Relaxed structures from a DFT study of the reaction SiHCl(g) → SiHCl* (addition to dangling bonds; the Si atom bridges the two sites) at neighbouring atoms of two dimers in one row (bare Si and bare Si) on clean Si(001)-2×1

They can include metastable forms and reference structures, such as a clean host or a free molecule. Learned potentials proposed many of the starting structures, and made any amorphous part.

A slab (ClH35Si113), relaxed in r2SCAN+rVV10 with the first 64 atoms held:
149
Lattice="15.3748 0 0 0 15.3748 0 0 0 27.5" pbc="T T F"
H 1.922 0.789 6
H 5.766 0.789 6
H 9.609 0.789 6
H 13.453 0.789 6
H 1.922 3.055 6
H 5.766 3.055 6
H 9.609 3.055 6
H 13.453 3.055 6
H 1.922 4.633 6
H 5.766 4.633 6
H 9.609 4.633 6
H 13.453 4.633 6
H 1.922 6.899 6
H 5.766 6.899 6
H 9.609 6.899 6
H 13.453 6.899 6
H 1.922 8.476 6
H 5.766 8.476 6
H 9.609 8.476 6
H 13.453 8.476 6
H 1.922 10.742 6
H 5.766 10.742 6
H 9.609 10.742 6
H 13.453 10.742 6
H 1.922 12.32 6
H 5.766 12.32 6
H 9.609 12.32 6
H 13.453 12.32 6
H 1.922 14.586 6
H 5.766 14.586 6
H 9.609 14.586 6
H 13.453 14.586 6
Si 1.922 1.922 6.968
Si 5.766 1.922 6.968
Si 9.609 1.922 6.968
Si 13.453 1.922 6.968
Si 1.922 5.766 6.968
Si 5.766 5.766 6.968
Si 9.609 5.766 6.968
Si 13.453 5.766 6.968
Si 1.922 9.609 6.968
Si 5.766 9.609 6.968
Si 9.609 9.609 6.968
Si 13.453 9.609 6.968
Si 1.922 13.453 6.968
Si 5.766 13.453 6.968
Si 9.609 13.453 6.968
Si 13.453 13.453 6.968
Si 0 1.922 8.327
Si 3.844 1.922 8.327
Si 7.687 1.922 8.327
Si 11.531 1.922 8.327
Si 0 5.766 8.327
Si 3.844 5.766 8.327
Si 7.687 5.766 8.327
Si 11.531 5.766 8.327
Si 0 9.609 8.327
Si 3.844 9.609 8.327
Si 7.687 9.609 8.327
Si 11.531 9.609 8.327
Si 0 13.453 8.327
Si 3.844 13.453 8.327
Si 7.687 13.453 8.327
Si 11.531 13.453 8.327
Si 15.308 0.001 9.683
Si 3.905 3.846 9.687
Si 7.67 3.846 9.694
Si 15.344 3.844 9.692
Si 11.568 3.851 9.705
Si 3.857 7.681 9.676
Si 7.636 7.686 9.676
Si 11.573 7.674 9.667
Si 15.321 7.684 9.677
Si 3.898 11.539 9.669
Si 7.668 11.534 9.674
Si 11.606 11.542 9.668
Si 15.363 11.534 9.683
Si 3.867 15.372 9.694
Si 7.631 15.371 9.695
Si 11.53 15.368 9.702
Si 1.889 0.001 10.94
Si 1.945 3.843 10.94
Si 1.896 7.687 10.941
Si 9.61 7.656 10.906
Si 1.955 11.534 10.94
Si 9.648 11.558 10.905
Si 9.612 3.865 10.995
Si 9.567 15.348 10.995
Si 13.419 0.004 11.144
Si 5.736 7.673 11.115
Si 13.443 7.675 11.132
Si 13.486 11.537 11.133
Si 5.778 11.553 11.113
Si 5.795 3.846 11.152
Si 13.463 3.849 11.158
Si 5.748 15.365 11.162
Si 9.717 9.607 12.127
Si 1.919 1.922 12.268
Si 9.593 1.918 12.296
Si 1.913 5.765 12.267
Si 9.595 5.803 12.329
Si 1.944 9.611 12.265
Si 9.548 13.408 12.327
Si 1.918 13.455 12.269
Si 5.744 9.614 12.463
Si 13.495 9.605 12.517
Si 13.455 13.454 12.549
Si 5.761 1.923 12.561
Si 13.441 1.92 12.565
Si 5.758 5.776 12.562
Si 13.431 5.772 12.573
Si 5.774 13.438 12.581
Si 7.862 9.618 13.476
Si 11.453 9.602 13.706
Si 0.104 1.816 13.805
Si 7.781 1.822 13.829
Si 3.731 2.03 13.808
Si 11.409 2.022 13.829
Si 3.727 5.656 13.801
Si 11.39 5.735 13.834
Si 0.1 5.878 13.805
Si 0.128 9.502 13.793
Si 3.765 9.719 13.798
Si 3.733 13.344 13.803
Si 11.416 13.395 13.792
Si 0.106 13.562 13.81
Si 7.753 5.883 13.882
Si 7.776 13.437 13.908
Si 0.987 3.848 14.538
Si 2.865 7.694 14.531
Si 1.004 11.532 14.534
Si 2.855 15.372 14.545
Si 10.484 0.01 14.566
Si 8.681 3.848 14.589
Si 10.837 7.729 14.975
Si 8.442 7.902 14.984
Si 8.382 11.357 14.973
Si 10.778 11.457 14.979
Si 10.898 3.868 15.23
Si 8.275 15.351 15.25
Si 0.629 0.003 15.265
Si 3.211 3.845 15.267
Si 0.642 7.693 15.259
Si 3.229 11.528 15.262
H 6.112 9.591 16.248
H 11.36 7.803 16.37
Si 7.595 9.616 16.422
H 11.334 11.433 16.363
Cl 7.974 9.619 18.453

A slab (ClH33Si113), relaxed in r2SCAN+rVV10 with the first 64 atoms held:
147
Lattice="15.3748 0 0 0 15.3748 0 0 0 27.5" pbc="T T F"
H 1.922 0.789 6
H 5.766 0.789 6
H 9.609 0.789 6
H 13.453 0.789 6
H 1.922 3.055 6
H 5.766 3.055 6
H 9.609 3.055 6
H 13.453 3.055 6
H 1.922 4.633 6
H 5.766 4.633 6
H 9.609 4.633 6
H 13.453 4.633 6
H 1.922 6.899 6
H 5.766 6.899 6
H 9.609 6.899 6
H 13.453 6.899 6
H 1.922 8.476 6
H 5.766 8.476 6
H 9.609 8.476 6
H 13.453 8.476 6
H 1.922 10.742 6
H 5.766 10.742 6
H 9.609 10.742 6
H 13.453 10.742 6
H 1.922 12.32 6
H 5.766 12.32 6
H 9.609 12.32 6
H 13.453 12.32 6
H 1.922 14.586 6
H 5.766 14.586 6
H 9.609 14.586 6
H 13.453 14.586 6
Si 1.922 1.922 6.968
Si 5.766 1.922 6.968
Si 9.609 1.922 6.968
Si 13.453 1.922 6.968
Si 1.922 5.766 6.968
Si 5.766 5.766 6.968
Si 9.609 5.766 6.968
Si 13.453 5.766 6.968
Si 1.922 9.609 6.968
Si 5.766 9.609 6.968
Si 9.609 9.609 6.968
Si 13.453 9.609 6.968
Si 1.922 13.453 6.968
Si 5.766 13.453 6.968
Si 9.609 13.453 6.968
Si 13.453 13.453 6.968
Si 0 1.922 8.327
Si 3.844 1.922 8.327
Si 7.687 1.922 8.327
Si 11.531 1.922 8.327
Si 0 5.766 8.327
Si 3.844 5.766 8.327
Si 7.687 5.766 8.327
Si 11.531 5.766 8.327
Si 0 9.609 8.327
Si 3.844 9.609 8.327
Si 7.687 9.609 8.327
Si 11.531 9.609 8.327
Si 0 13.453 8.327
Si 3.844 13.453 8.327
Si 7.687 13.453 8.327
Si 11.531 13.453 8.327
Si 15.309 0.001 9.681
Si 3.904 3.845 9.686
Si 7.667 3.847 9.693
Si 15.345 3.844 9.69
Si 11.565 3.852 9.705
Si 3.858 7.68 9.674
Si 7.64 7.687 9.68
Si 11.572 7.675 9.668
Si 15.323 7.683 9.676
Si 3.899 11.54 9.668
Si 7.671 11.535 9.678
Si 11.603 11.542 9.669
Si 15.364 11.534 9.681
Si 3.867 15.372 9.694
Si 7.628 15.37 9.693
Si 11.528 15.368 9.701
Si 1.889 0.002 10.939
Si 1.945 3.843 10.939
Si 1.898 7.687 10.94
Si 9.615 7.66 10.916
Si 1.956 11.534 10.939
Si 9.651 11.563 10.917
Si 9.608 3.867 10.996
Si 9.564 15.349 10.991
Si 13.42 0.004 11.138
Si 5.735 7.672 11.114
Si 13.444 7.673 11.129
Si 13.487 11.536 11.129
Si 5.777 11.556 11.112
Si 5.793 3.844 11.151
Si 13.464 3.846 11.154
Si 5.746 15.364 11.163
Si 9.713 9.612 12.143
Si 1.914 1.922 12.268
Si 9.586 1.919 12.289
Si 1.915 5.764 12.267
Si 9.591 5.806 12.338
Si 1.945 9.611 12.264
Si 9.546 13.415 12.338
Si 1.918 13.455 12.267
Si 5.736 9.615 12.457
Si 13.507 9.604 12.511
Si 13.465 13.455 12.54
Si 5.76 1.921 12.562
Si 13.441 1.918 12.56
Si 5.756 5.774 12.56
Si 13.44 5.768 12.568
Si 5.774 13.439 12.585
Si 7.846 9.621 13.476
Si 11.479 9.598 13.714
Si 0.1 1.816 13.806
Si 7.779 1.813 13.83
Si 3.728 2.029 13.805
Si 11.406 2.01 13.812
Si 3.728 5.654 13.801
Si 11.404 5.711 13.829
Si 0.103 5.876 13.806
Si 0.133 9.498 13.794
Si 3.763 9.719 13.799
Si 3.73 13.344 13.803
Si 11.437 13.402 13.793
Si 0.108 13.562 13.808
Si 7.748 5.881 13.885
Si 7.774 13.442 13.915
Si 0.99 3.845 14.538
Si 2.866 7.692 14.532
Si 0.999 11.531 14.534
Si 2.847 15.373 14.542
Si 10.489 0.002 14.565
Si 8.671 3.842 14.583
Si 10.816 7.712 14.906
Si 10.763 11.466 14.919
Si 8.438 7.901 14.979
Si 8.376 11.36 14.971
Si 10.891 3.85 15.216
Si 0.622 0.003 15.269
Si 3.214 3.843 15.268
Si 0.643 7.691 15.262
Si 3.223 11.529 15.262
Si 8.28 15.35 15.263
H 6.124 9.589 16.251
Si 7.607 9.615 16.426
Cl 7.992 9.617 18.456
